Relaxed point defects in Ta3Rb3W13S32 (P-6)

Each is one defect in a periodic cell, named by the atoms that it adds and removes. Nearby atoms may have rearranged, and its site needn't be the most stable one. Unless it was free, the lattice is the bulk crystal's, which may come from another functional.

W in place of one S atom (Rb6S63Ta6W27, charge -2), loosely relaxed in r2SCAN+rVV10:
102
Lattice="6.4052 -11.0941 0 -6.4052 -11.0941 0 0 0 -17.0843" pbc="T T T"
W 1.623 -19.357 -17.065
W 0.013 -16.623 -17.08
W -1.56 -13.885 -17.068
W -4.735 -13.85 -17.049
W -6.359 -11.063 -17.049
Ta -3.158 -11.063 -16.996
W 1.493 -8.353 -17.042
Ta 4.765 -8.332 -17.041
W 3.159 -5.537 -17.046
W -0.619 -9.607 -15.742
S 3.183 -14.803 -15.57
S 0.05 -20.317 -15.487
S -1.613 -17.512 -15.507
S 1.618 -17.512 -15.537
S -3.167 -14.789 -15.491
S 0.05 -14.795 -15.538
S 1.684 -12.095 -15.541
S -4.807 -12.026 -15.47
S 4.826 -11.975 -15.524
S 3.061 -9.316 -15.507
S 1.519 -6.519 -15.51
S -1.617 -6.357 -15.545
S 0.06 -3.706 -15.533
S -1.478 -12.015 -15.422
S -3.132 -9.132 -15.421
Rb 4.669 -8.265 -12.877
Rb -1.646 -2.887 -12.881
Rb -3.096 -11.048 -12.839
S 0.034 -20.35 -10.113
S 1.594 -17.564 -10.109
S -1.605 -17.517 -10.106
S -3.2 -14.792 -10.117
S -0.003 -14.798 -10.112
S 3.155 -14.822 -10.104
S -4.834 -12.047 -10.113
S -1.557 -12.047 -10.107
S 1.599 -12.026 -10.114
S 4.794 -11.986 -10.116
S 3.151 -9.265 -10.109
S -3.194 -9.2 -10.108
S -0.011 -9.248 -10.123
S -1.596 -6.473 -10.111
S 1.6 -6.485 -10.109
S 0.036 -3.733 -10.111
W 0.016 -16.623 -8.551
W -4.782 -13.886 -8.551
W -1.599 -13.902 -8.552
W 1.568 -13.861 -8.551
Ta -3.199 -11.095 -8.552
W 0.025 -11.077 -8.553
W 3.177 -11.106 -8.552
W 6.403 -11.094 -8.55
W -1.578 -8.312 -8.553
W 1.566 -8.327 -8.553
Ta 4.795 -8.318 -8.551
W -3.207 -5.576 -8.551
W 0.003 -5.573 -8.554
W 3.184 -5.524 -8.552
Ta -1.603 -2.78 -8.552
W 1.604 -19.388 -8.55
S 0.032 -20.349 -6.987
S 1.595 -17.563 -6.992
S -1.606 -17.517 -6.996
S -3.2 -14.793 -6.986
S -0.003 -14.797 -6.99
S 3.157 -14.821 -6.997
S -4.831 -12.046 -6.986
S -1.556 -12.046 -6.999
S 1.599 -12.026 -6.992
S 4.793 -11.986 -6.989
S 3.151 -9.264 -6.994
S -3.192 -9.201 -6.994
S -0.01 -9.247 -6.984
S -1.594 -6.474 -6.995
S 1.6 -6.485 -6.999
S 0.036 -3.735 -6.996
Rb -3.018 -11.024 -4.215
Rb 4.665 -8.25 -4.19
Rb -1.597 -2.865 -4.226
S 1.771 -12.094 -1.736
S -1.571 -6.289 -1.73
S 1.572 -17.561 -1.568
S -0.013 -14.812 -1.571
S 3.199 -14.795 -1.604
S 4.877 -11.946 -1.566
S -3.232 -9.201 -1.552
S 0.111 -3.675 -1.558
S 0.033 -20.316 -1.521
S -1.637 -17.532 -1.508
S -3.171 -14.8 -1.518
S -1.584 -12.065 -1.549
S -4.766 -12.001 -1.509
S -0.064 -9.273 -1.54
S 3.115 -9.257 -1.525
S 1.589 -6.508 -1.528
W 3.205 -16.609 -0.055
W 1.625 -13.879 -0.056
W 0.185 -11.297 -0.111
W -1.686 -8.062 -0.107
W 3.208 -11.142 -0.027
W -0.012 -5.526 -0.028
Ta -1.564 -2.754 -0.022

W in place of one S atom (Rb6S63Ta6W27, charge +1, atomic moments summing to 0.9 μB), loosely relaxed in r2SCAN+rVV10:
102
Lattice="6.4052 -11.0941 0 -6.4052 -11.0941 0 0 0 -17.0843" pbc="T T T"
W 1.579 -13.855 -17.06
Ta -3.201 -11.102 -17.059
W 3.191 -11.11 -17.076
W -3.192 -5.569 -17.059
Ta -1.597 -2.767 -17.056
W 0.005 -22.177 -17.04
W 0.027 -16.623 -17.032
W -4.774 -13.875 -17.049
W -1.583 -13.883 -17.045
W -4.778 -8.299 -17.031
Ta 4.788 -8.322 -17.025
W 3.188 -5.523 -17.048
S 0.047 -20.347 -15.468
S 1.622 -17.56 -15.483
S -1.61 -17.512 -15.48
S -3.19 -14.784 -15.486
S 0.012 -14.784 -15.484
S 3.164 -14.816 -15.504
S -4.829 -12.044 -15.488
S -1.519 -11.989 -15.507
S 1.6 -11.987 -15.523
S 4.794 -11.978 -15.49
S 3.059 -9.288 -15.498
S -3.092 -9.209 -15.494
S -1.539 -6.484 -15.533
S 1.559 -6.494 -15.533
S 0.041 -3.723 -15.505
W -0.067 -9.245 -15.366
Rb -1.644 -19.336 -12.754
Rb -1.644 -2.876 -12.756
Rb -3.215 -11.179 -12.737
S 0.037 -20.357 -10.097
S 1.595 -17.566 -10.097
S -1.604 -17.513 -10.087
S -3.203 -14.793 -10.095
S -0.003 -14.795 -10.1
S 3.152 -14.822 -10.088
S -4.846 -12.054 -10.088
S -1.558 -12.048 -10.092
S 1.599 -12.026 -10.098
S 4.792 -11.983 -10.095
S 3.151 -9.264 -10.096
S -3.196 -9.202 -10.1
S -0.008 -9.245 -10.1
S -1.599 -6.47 -10.096
S 1.599 -6.478 -10.094
S 0.036 -3.735 -10.091
W 1.604 -19.391 -8.539
W 0.02 -16.62 -8.539
W -4.787 -13.888 -8.532
W -1.596 -13.898 -8.54
W 1.568 -13.86 -8.54
Ta -3.202 -11.096 -8.538
W 0.022 -11.088 -8.543
W 3.175 -11.103 -8.537
W 6.399 -11.095 -8.531
W -1.586 -8.307 -8.544
W 1.577 -8.314 -8.541
Ta 4.798 -8.319 -8.538
W -3.211 -5.574 -8.54
W 0 -5.572 -8.538
W 3.18 -5.53 -8.538
Ta -1.606 -2.78 -8.535
S 0.036 -20.35 -6.973
S 1.595 -17.565 -6.982
S -1.604 -17.513 -6.989
S -3.198 -14.795 -6.979
S -0.003 -14.795 -6.979
S 3.149 -14.824 -6.988
S -4.837 -12.049 -6.972
S -1.555 -12.048 -6.99
S 1.595 -12.025 -6.982
S 4.788 -11.983 -6.972
S 3.149 -9.262 -6.981
S -3.193 -9.198 -6.984
S -0.009 -9.245 -6.988
S -1.6 -6.474 -6.986
S 1.598 -6.481 -6.985
S 0.034 -3.738 -6.977
Rb -3.101 -11.086 -4.31
Rb 4.74 -8.217 -4.293
Rb -1.663 -2.884 -4.297
S 0.005 -9.243 -1.666
S 1.649 -12.048 -1.582
S -1.586 -6.405 -1.585
S 1.617 -6.43 -1.554
S 0.037 -20.331 -1.5
S 1.6 -17.57 -1.506
S -1.596 -17.525 -1.494
S -3.182 -14.786 -1.515
S 0 -14.802 -1.517
S 3.158 -14.819 -1.52
S -1.585 -12.056 -1.542
S -4.838 -12.04 -1.524
S 4.822 -11.977 -1.537
S 3.186 -9.268 -1.544
S -3.218 -9.226 -1.544
S 0.048 -3.689 -1.543
W 0.054 -11.076 -0.058
W -1.552 -8.282 -0.072
W 1.529 -8.327 -0.045
W 0.013 -5.535 -0.008

W in place of one S atom (Rb6S63Ta6W27, charge -1, atomic moments summing to 0.7 μB), relaxed in r2SCAN+rVV10:
102
Lattice="6.4052 -11.0941 0 -6.4052 -11.0941 0 0 0 -17.0843" pbc="T T T"
W 1.616 -19.356 -17.065
W 0.013 -16.623 -17.08
W -4.735 -13.851 -17.054
W -1.562 -13.893 -17.067
W -6.359 -11.061 -17.054
Ta -3.168 -11.068 -17.02
W 1.497 -8.352 -17.044
Ta 4.766 -8.332 -17.042
W 3.159 -5.539 -17.047
W -0.596 -9.59 -15.707
S 3.186 -14.8 -15.57
S 0.049 -20.32 -15.487
S -1.613 -17.513 -15.507
S 1.619 -17.511 -15.539
S -3.17 -14.79 -15.492
S 0.052 -14.796 -15.538
S 1.687 -12.093 -15.541
S -4.805 -12.024 -15.478
S -1.474 -12.012 -15.466
S 4.828 -11.974 -15.527
S 3.063 -9.317 -15.507
S -3.127 -9.132 -15.458
S 1.517 -6.517 -15.512
S -1.614 -6.353 -15.543
S 0.061 -3.703 -15.535
Rb 4.675 -8.264 -12.868
Rb -1.644 -2.885 -12.874
Rb -3.111 -11.077 -12.831
S 0.034 -20.353 -10.113
S 1.595 -17.565 -10.105
S -1.603 -17.519 -10.103
S -3.2 -14.795 -10.106
S -0.002 -14.796 -10.109
S 3.156 -14.82 -10.104
S -4.836 -12.048 -10.11
S -1.558 -12.048 -10.103
S 1.598 -12.028 -10.107
S 4.794 -11.985 -10.112
S 3.152 -9.265 -10.107
S -3.196 -9.199 -10.107
S -0.008 -9.246 -10.106
S -1.599 -6.47 -10.105
S 1.6 -6.48 -10.104
S 0.036 -3.732 -10.109
W 0.021 -11.089 -8.55
W -1.586 -8.307 -8.551
W 0.002 -5.57 -8.551
Ta -1.604 -2.78 -8.55
W 1.602 -19.392 -8.549
W 0.017 -16.623 -8.549
W -4.786 -13.884 -8.549
W -1.595 -13.897 -8.549
W 1.572 -13.863 -8.549
Ta -3.201 -11.095 -8.549
W 3.177 -11.105 -8.549
W 6.404 -11.094 -8.548
W 1.577 -8.315 -8.55
Ta 4.798 -8.321 -8.549
W -3.209 -5.571 -8.55
W 3.184 -5.533 -8.55
S 0.033 -20.351 -6.984
S 1.596 -17.564 -6.993
S -1.604 -17.52 -6.994
S -3.199 -14.795 -6.992
S -0.002 -14.796 -6.989
S 3.158 -14.82 -6.994
S -4.833 -12.047 -6.984
S -1.558 -12.047 -6.996
S 1.598 -12.027 -6.992
S 4.793 -11.985 -6.987
S 3.152 -9.264 -6.991
S -3.195 -9.199 -6.992
S -0.008 -9.246 -6.995
S -1.598 -6.471 -6.996
S 1.599 -6.48 -6.996
S 0.036 -3.734 -6.993
Rb -3.039 -11.031 -4.226
Rb 4.676 -8.249 -4.199
Rb -1.596 -2.863 -4.234
S 1.769 -12.093 -1.732
S -1.571 -6.288 -1.727
S 1.574 -17.559 -1.567
S -0.011 -14.813 -1.57
S 3.2 -14.794 -1.605
S -1.583 -12.072 -1.555
S 4.876 -11.945 -1.569
S -3.234 -9.197 -1.557
S 0.11 -3.676 -1.561
S 0.031 -20.314 -1.523
S -1.636 -17.533 -1.509
S -3.172 -14.804 -1.52
S -4.774 -12.006 -1.52
S -0.071 -9.278 -1.515
S 3.115 -9.256 -1.527
S 1.59 -6.509 -1.527
W 3.209 -16.607 -0.055
W 1.628 -13.876 -0.056
W 0.188 -11.305 -0.114
W -1.69 -8.052 -0.11
W 3.209 -11.142 -0.027
W -0.012 -5.524 -0.028
Ta -1.563 -2.752 -0.025

S in place of one Rb atom (Rb5S65Ta6W26, charge -3), relaxed in r2SCAN+rVV10:
102
Lattice="6.4052 -11.0941 0 -6.4052 -11.0941 0 0 0 -17.0843" pbc="T T T"
S 0.065 -20.375 -15.613
S 1.619 -17.578 -15.596
S -1.582 -17.536 -15.601
S -3.182 -14.793 -15.596
S 0.022 -14.799 -15.586
S 3.199 -14.815 -15.585
S -4.82 -12.033 -15.583
S -1.553 -12.038 -15.584
S 1.629 -12.025 -15.596
S 4.83 -11.976 -15.612
S 3.186 -9.263 -15.605
S -3.176 -9.218 -15.588
S 0.016 -9.247 -15.603
S -1.574 -6.478 -15.601
S 1.622 -6.485 -15.607
S 0.06 -3.736 -15.608
Rb -1.425 -19.531 -12.818
S -6.066 -11.009 -12.819
Rb -1.292 -2.585 -12.818
S 0.021 -14.798 -10.051
S 3.199 -14.814 -10.05
S -4.821 -12.034 -10.053
S -1.553 -12.038 -10.052
S 0.065 -20.376 -10.024
S 1.62 -17.577 -10.041
S -1.582 -17.535 -10.037
S -3.183 -14.791 -10.04
S 1.628 -12.025 -10.04
S 4.83 -11.976 -10.023
S 3.186 -9.264 -10.033
S -3.177 -9.219 -10.049
S 0.015 -9.248 -10.034
S -1.575 -6.477 -10.036
S 1.621 -6.484 -10.031
S 0.059 -3.735 -10.028
Ta -1.573 -19.424 -8.466
W -3.199 -16.63 -8.481
W 0.04 -16.626 -8.487
W -4.761 -13.868 -8.474
W -1.572 -13.891 -8.492
W 1.601 -13.868 -8.491
W -6.372 -11.102 -8.463
Ta -3.19 -11.103 -8.484
W 0.039 -11.095 -8.488
W 3.205 -11.107 -8.47
W -4.778 -8.307 -8.475
W -1.568 -8.313 -8.482
W 1.6 -8.318 -8.475
W -3.184 -5.57 -8.488
W 0.024 -5.579 -8.474
Ta -1.579 -2.775 -8.471
S 0.069 -20.358 -6.894
S 1.621 -17.565 -6.928
S -1.578 -17.513 -6.93
S -3.173 -14.794 -6.927
S 0.022 -14.796 -6.933
S 3.175 -14.826 -6.932
S -4.808 -12.052 -6.891
S -1.535 -12.051 -6.935
S 1.616 -12.035 -6.927
S 4.815 -11.984 -6.897
S 0.011 -9.254 -6.927
S 3.172 -9.267 -6.916
S -3.169 -9.205 -6.922
S -1.582 -6.475 -6.926
S 1.625 -6.483 -6.922
S 0.065 -3.738 -6.92
Rb -1.631 -19.354 -4.276
Rb -3.083 -11.079 -4.276
Rb -1.602 -2.867 -4.276
S 0.07 -20.359 -1.66
S -4.807 -12.053 -1.66
S 4.816 -11.985 -1.655
S 1.622 -17.565 -1.625
S -1.577 -17.513 -1.625
S -3.172 -14.793 -1.625
S 0.022 -14.795 -1.619
S 3.176 -14.825 -1.619
S -1.534 -12.052 -1.617
S 1.617 -12.036 -1.625
S 0.011 -9.255 -1.625
S 3.172 -9.269 -1.638
S -3.168 -9.206 -1.631
S -1.581 -6.474 -1.627
S 1.625 -6.482 -1.632
S 0.066 -3.737 -1.631
Ta -1.572 -19.424 -0.088
W -3.198 -16.631 -0.073
W 0.041 -16.626 -0.066
W -4.76 -13.868 -0.078
W -1.571 -13.892 -0.06
W 1.602 -13.868 -0.06
W -6.371 -11.103 -0.089
Ta -3.19 -11.103 -0.068
W 0.04 -11.095 -0.064
W 3.205 -11.108 -0.082
W -4.777 -8.308 -0.078
W -1.568 -8.313 -0.071
W 1.601 -8.318 -0.079
W -3.184 -5.57 -0.064
W 0.025 -5.579 -0.079
Ta -1.578 -2.775 -0.079

S in place of one Rb atom (Rb5S65Ta6W26, charge -2, atomic moments summing to 0.6 μB), relaxed in r2SCAN+rVV10:
102
Lattice="6.4052 -11.0941 0 -6.4052 -11.0941 0 0 0 -17.0843" pbc="T T T"
S 0.063 -20.366 -15.618
S 1.621 -17.576 -15.588
S -1.581 -17.531 -15.592
S -3.181 -14.794 -15.59
S 0.022 -14.797 -15.577
S 3.194 -14.817 -15.581
S -4.809 -12.042 -15.599
S -1.55 -12.039 -15.576
S 1.626 -12.025 -15.588
S 4.823 -11.981 -15.614
S 3.185 -9.264 -15.596
S -3.174 -9.219 -15.581
S 0.016 -9.249 -15.593
S -1.574 -6.477 -15.591
S 1.623 -6.484 -15.596
S 0.059 -3.734 -15.598
Rb -1.439 -19.491 -12.818
S -5.993 -11.021 -12.819
Rb -1.364 -2.623 -12.818
S 0.022 -14.797 -10.06
S 3.194 -14.817 -10.056
S -1.551 -12.038 -10.06
S -3.175 -9.219 -10.056
S 0.062 -20.366 -10.019
S 1.621 -17.576 -10.049
S -1.582 -17.531 -10.045
S -3.181 -14.793 -10.047
S -4.809 -12.042 -10.037
S 1.626 -12.025 -10.049
S 4.823 -11.981 -10.022
S 3.185 -9.264 -10.042
S 0.015 -9.249 -10.044
S -1.574 -6.477 -10.046
S 1.622 -6.484 -10.041
S 0.058 -3.734 -10.038
Ta -1.579 -19.418 -8.475
W -3.198 -16.629 -8.49
W 0.042 -16.625 -8.497
W -4.762 -13.88 -8.481
W -1.571 -13.892 -8.501
W 1.599 -13.866 -8.5
W -6.376 -11.102 -8.466
Ta -3.179 -11.098 -8.488
W 0.039 -11.096 -8.497
W 3.2 -11.105 -8.478
W -4.77 -8.304 -8.483
W -1.568 -8.314 -8.492
W 1.601 -8.319 -8.486
W -3.184 -5.571 -8.497
W 0.025 -5.576 -8.486
Ta -1.581 -2.78 -8.479
S 0.068 -20.353 -6.908
S 1.622 -17.562 -6.937
S -1.577 -17.51 -6.939
S -3.169 -14.795 -6.935
S 0.023 -14.796 -6.941
S 3.172 -14.827 -6.941
S -4.805 -12.056 -6.906
S -1.531 -12.054 -6.941
S 1.615 -12.035 -6.935
S 4.811 -11.986 -6.908
S 0.012 -9.254 -6.938
S 3.17 -9.266 -6.924
S -3.166 -9.201 -6.927
S -1.58 -6.475 -6.937
S 1.625 -6.483 -6.933
S 0.063 -3.741 -6.927
Rb -1.637 -19.343 -4.277
Rb -3.075 -11.081 -4.276
Rb -1.613 -2.878 -4.276
S 0.069 -20.353 -1.645
S 1.622 -17.562 -1.616
S -1.576 -17.51 -1.615
S -3.169 -14.795 -1.617
S 0.023 -14.796 -1.611
S 3.173 -14.827 -1.611
S -4.804 -12.056 -1.646
S -1.53 -12.054 -1.611
S 1.615 -12.036 -1.617
S 4.812 -11.987 -1.644
S 0.012 -9.254 -1.615
S 3.171 -9.266 -1.629
S -3.166 -9.202 -1.625
S -1.579 -6.475 -1.615
S 1.625 -6.483 -1.62
S 0.063 -3.74 -1.625
Ta -1.579 -19.418 -0.079
W -3.197 -16.629 -0.063
W 0.043 -16.625 -0.056
W -4.761 -13.88 -0.071
W -1.57 -13.892 -0.052
W 1.6 -13.866 -0.053
W -6.376 -11.103 -0.087
Ta -3.178 -11.098 -0.064
W 0.04 -11.096 -0.056
W 3.2 -11.106 -0.074
W -4.77 -8.304 -0.07
W -1.568 -8.314 -0.06
W 1.602 -8.319 -0.067
W -3.184 -5.571 -0.056
W 0.025 -5.576 -0.067
Ta -1.58 -2.781 -0.073

S in place of one W atom (Rb6S65Ta6W25, charge -2), relaxed in r2SCAN+rVV10:
102
Lattice="6.4052 -11.0941 0 -6.4052 -11.0941 0 0 0 -17.0843" pbc="T T T"
S 0.05 -20.345 -15.522
S 1.604 -17.568 -15.531
S -1.597 -17.506 -15.54
S -3.21 -14.805 -15.509
S 0.032 -14.79 -15.542
S 3.177 -14.84 -15.54
S -4.84 -12.055 -15.514
S -1.592 -12.124 -15.503
S 1.668 -12.063 -15.512
S 4.826 -11.98 -15.531
S 3.165 -9.28 -15.549
S -3.176 -9.195 -15.534
S 0.04 -9.19 -15.53
S -1.586 -6.447 -15.525
S 1.611 -6.446 -15.505
S 0.045 -3.727 -15.524
Rb 4.662 -13.871 -12.908
Rb -3.068 -11.083 -12.896
Rb 4.705 -8.242 -12.911
S 0.034 -20.348 -10.109
S 1.596 -17.562 -10.101
S -1.603 -17.516 -10.099
S -3.201 -14.791 -10.102
S -0.003 -14.793 -10.105
S 3.156 -14.818 -10.097
S -4.832 -12.044 -10.109
S -1.559 -12.044 -10.099
S 1.6 -12.023 -10.104
S 4.793 -11.979 -10.105
S 3.155 -9.258 -10.104
S -3.194 -9.2 -10.104
S -0.007 -9.244 -10.099
S -1.597 -6.468 -10.101
S 1.598 -6.475 -10.099
S 0.03 -3.726 -10.108
W 0.001 -22.185 -8.545
W 1.604 -19.39 -8.545
W 0.017 -16.619 -8.545
W -4.79 -13.882 -8.545
W -1.596 -13.894 -8.544
W 1.571 -13.857 -8.545
Ta 4.801 -13.87 -8.545
Ta -3.2 -11.092 -8.545
W 0.023 -11.089 -8.545
W 3.177 -11.098 -8.545
W -1.587 -8.303 -8.545
W 1.579 -8.311 -8.545
Ta 4.799 -8.317 -8.545
W -3.207 -5.571 -8.545
W 0 -5.562 -8.545
W 3.184 -5.53 -8.545
S 0.035 -20.349 -6.981
S 1.596 -17.562 -6.988
S -1.603 -17.517 -6.99
S -3.201 -14.791 -6.987
S -0.003 -14.793 -6.984
S 3.157 -14.818 -6.992
S -4.833 -12.044 -6.981
S -1.559 -12.044 -6.991
S 1.6 -12.023 -6.985
S 4.794 -11.979 -6.984
S 3.155 -9.258 -6.985
S -3.194 -9.199 -6.985
S -0.007 -9.244 -6.991
S -1.597 -6.468 -6.989
S 1.598 -6.475 -6.991
S 0.03 -3.726 -6.981
Rb 4.66 -13.87 -4.182
Rb -3.071 -11.084 -4.195
Rb 4.707 -8.243 -4.18
S 0.05 -20.346 -1.57
S 1.604 -17.568 -1.561
S -1.597 -17.506 -1.553
S -3.21 -14.805 -1.584
S 0.033 -14.79 -1.551
S 3.177 -14.84 -1.552
S -4.841 -12.056 -1.577
S -1.594 -12.125 -1.591
S 1.668 -12.063 -1.58
S 4.826 -11.981 -1.56
S -3.176 -9.195 -1.558
S 0.04 -9.188 -1.563
S -1.587 -6.447 -1.567
S 1.611 -6.447 -1.588
S 0.045 -3.727 -1.568
S 3.165 -9.28 -1.543
Ta -1.596 -19.413 -0.004
W 1.612 -19.392 -0.004
W 0.032 -16.619 -0.004
W -1.622 -13.958 -0.004
W -4.776 -13.888 -0.004
W 1.613 -13.868 -0.004
W -6.384 -11.09 -0.004
Ta -3.222 -11.142 -0.005
W 3.2 -11.135 -0.004
S -0.617 -10.687 0.001
W -1.568 -8.249 -0.004
W 1.626 -8.229 -0.004
W -3.19 -5.578 -0.004
W 0.021 -5.559 -0.004
W 3.169 -5.517 -0.004
Ta -1.586 -2.781 -0.004

One interstitial Rb atom (Rb13S128Ta12W52, charge +1), relaxed in r2SCAN+rVV10:
205
Lattice="6.4052 -11.0941 8.5421 6.4052 11.0941 8.5421 -12.8104 0 17.0843" pbc="T T T"
S 4.803 -6.421 6.992
S 0.04 -3.732 6.983
S 3.207 -3.7 6.987
S 1.57 -0.955 6.987
S 4.849 -0.956 6.995
S -1.609 -0.885 6.979
S 0.037 1.835 6.98
S 3.211 1.891 6.984
S 1.596 4.623 6.984
S 4.806 4.623 6.991
Ta 4.799 -8.321 8.543
W 3.184 -5.533 8.544
Ta -1.599 -2.777 8.541
W 1.621 -2.794 8.546
W 4.811 -2.808 8.546
W -6.38 0.006 8.543
W -3.226 -0.011 8.543
W -0.001 -0.001 8.546
Ta 3.205 -0.003 8.547
Ta -1.604 2.775 8.543
W 1.604 2.795 8.543
W 3.193 5.519 8.544
W 0.021 5.566 8.542
Ta 4.799 8.316 8.544
W 6.402 11.092 8.54
W 4.813 2.788 8.551
W 6.4 5.524 8.553
S 3.152 -9.264 10.101
S 6.441 -9.26 10.106
S 1.601 -6.48 10.098
S 4.803 -6.422 10.096
S -3.245 -3.725 10.09
S 0.037 -3.736 10.1
S 3.207 -3.702 10.105
S 6.405 -3.703 10.107
S 1.571 -0.955 10.11
S 4.848 -0.958 10.101
S -4.804 -0.932 10.1
S -1.611 -0.887 10.107
S -3.25 1.831 10.101
S 0.037 1.837 10.108
S 6.399 1.847 10.1
S 3.208 1.894 10.105
S 1.595 4.623 10.102
S 4.801 4.624 10.106
S -1.601 4.675 10.095
S 3.153 7.367 10.095
S 6.44 7.364 10.105
S 4.793 10.208 10.106
Rb 4.733 -8.237 12.815
Rb -1.625 -2.872 12.812
Rb -9.503 0.018 12.811
Rb 3.31 0.01 12.815
Rb -1.671 2.857 12.806
Rb 4.76 8.221 12.814
S 3.155 -9.262 15.527
S -0.004 -9.243 15.531
S -1.592 -6.469 15.535
S 1.604 -6.478 15.531
S 4.804 -6.42 15.533
S -6.404 -3.702 15.524
S -3.243 -3.728 15.536
S 0.041 -3.735 15.528
S 3.208 -3.699 15.526
S 6.405 -3.701 15.522
S 9.559 -3.728 15.534
S -7.963 -0.957 15.528
S 1.574 -0.955 15.519
S 4.852 -0.955 15.531
S -4.8 -0.936 15.523
S -1.608 -0.89 15.52
S 8.004 -0.932 15.525
S 11.197 -0.888 15.521
S -6.412 1.847 15.527
S -3.248 1.829 15.522
S 0.04 1.833 15.513
S 6.401 1.849 15.527
S 9.559 1.83 15.527
S 3.215 1.895 15.522
S -4.805 4.615 15.524
S 1.6 4.626 15.521
S 4.815 4.623 15.521
S 8.009 4.615 15.528
S -1.601 4.676 15.523
S 0.001 7.397 15.518
S 3.159 7.374 15.526
S 1.601 10.165 15.525
W -1.582 -8.308 17.087
W 1.581 -8.314 17.086
W -3.196 -5.569 17.097
W 0.008 -5.572 17.088
W -6.388 -5.527 17.09
W 3.185 -5.531 17.086
W -7.999 -2.806 17.084
W -4.829 -2.77 17.086
Ta -1.597 -2.779 17.086
W 1.623 -2.791 17.085
W 4.812 -2.807 17.084
W 7.975 -2.768 17.085
Ta -9.606 -0.003 17.081
W -6.38 -0.006 17.076
W -3.224 -0.012 17.083
W 0.002 -0.003 17.082
Ta 3.208 -0.002 17.083
W 6.429 0.006 17.083
W 9.582 -0.012 17.085
W -7.998 2.787 17.076
W -4.82 2.776 17.079
Ta -1.6 2.775 17.075
W 1.606 2.792 17.076
W 4.822 2.786 17.081
W 7.984 2.78 17.084
W -6.41 5.525 17.073
W 3.208 5.527 17.072
W 6.411 5.522 17.082
W -3.217 5.569 17.074
W 0.016 5.569 17.077
W -1.593 8.29 17.082
W 1.574 8.327 17.082
S -3.189 -9.2 18.645
S -0.003 -9.245 18.642
S -4.805 -6.469 18.647
S -1.589 -6.472 18.648
S 1.606 -6.479 18.643
S -9.604 -3.694 18.647
S -6.405 -3.699 18.648
S -3.244 -3.721 18.643
S 0.042 -3.732 18.645
S 3.209 -3.698 18.644
S 6.405 -3.7 18.647
S -11.243 -0.955 18.642
S -7.961 -0.954 18.634
S 1.574 -0.953 18.647
S 4.852 -0.954 18.634
S -4.803 -0.93 18.641
S -1.607 -0.888 18.645
S 8.003 -0.931 18.643
S -6.423 1.839 18.618
S -3.228 1.834 18.641
S 0.033 1.834 18.642
S 6.399 1.849 18.638
S -9.6 1.891 18.644
S 3.212 1.896 18.642
S -8.003 4.623 18.636
S -4.805 4.63 18.617
S 1.614 4.632 18.616
S 4.811 4.625 18.635
S -1.613 4.668 18.632
S -3.198 7.397 18.637
S 0 7.394 18.643
S -1.554 10.141 18.636
Rb -1.633 -2.862 21.356
Rb -9.573 -0.098 21.358
Rb 3.333 -0.024 21.353
Rb -4.893 2.786 21.356
Rb 0.021 3.826 21.353
S -6.37 -9.258 24.063
S -3.199 -9.2 24.065
S -4.811 -6.472 24.069
S -1.604 -6.471 24.063
S -6.407 -3.702 24.067
S -3.251 -3.728 24.074
S 0.035 -3.729 24.063
S 3.208 -3.693 24.061
S 1.572 -0.952 24.063
S 4.853 -0.952 24.075
S -4.805 -0.933 24.071
S -1.611 -0.89 24.067
S -6.424 1.838 24.094
S -3.229 1.833 24.07
S 0.032 1.833 24.068
S 3.213 1.896 24.068
S -4.806 4.629 24.094
S 1.615 4.631 24.094
S -1.612 4.665 24.079
S -6.373 7.359 24.071
S -3.199 7.394 24.071
S -4.836 10.138 24.061
W -4.802 -8.301 25.628
W -3.211 -5.576 25.626
W -6.385 -5.53 25.629
W -4.834 -2.771 25.628
Ta -1.605 -2.78 25.627
W 1.619 -2.792 25.623
W -6.381 -0.006 25.636
W -3.227 -0.013 25.629
W 0.001 -0.004 25.628
Ta 3.207 -0.002 25.627
W -4.821 2.775 25.632
Ta -1.6 2.773 25.636
W 1.607 2.79 25.634
W -3.216 5.567 25.636
W -4.787 8.3 25.626
S -4.809 -6.473 27.186
S -3.25 -3.73 27.179
S 0.035 -3.734 27.181
S 1.574 -0.956 27.189
S -4.802 -0.936 27.19
S -1.61 -0.89 27.191
S -3.249 1.829 27.189
S 0.04 1.832 27.198
S -4.805 4.614 27.186
S -1.6 4.674 27.187
Rb -1.655 -2.862 29.9
Rb -1.673 2.856 29.905
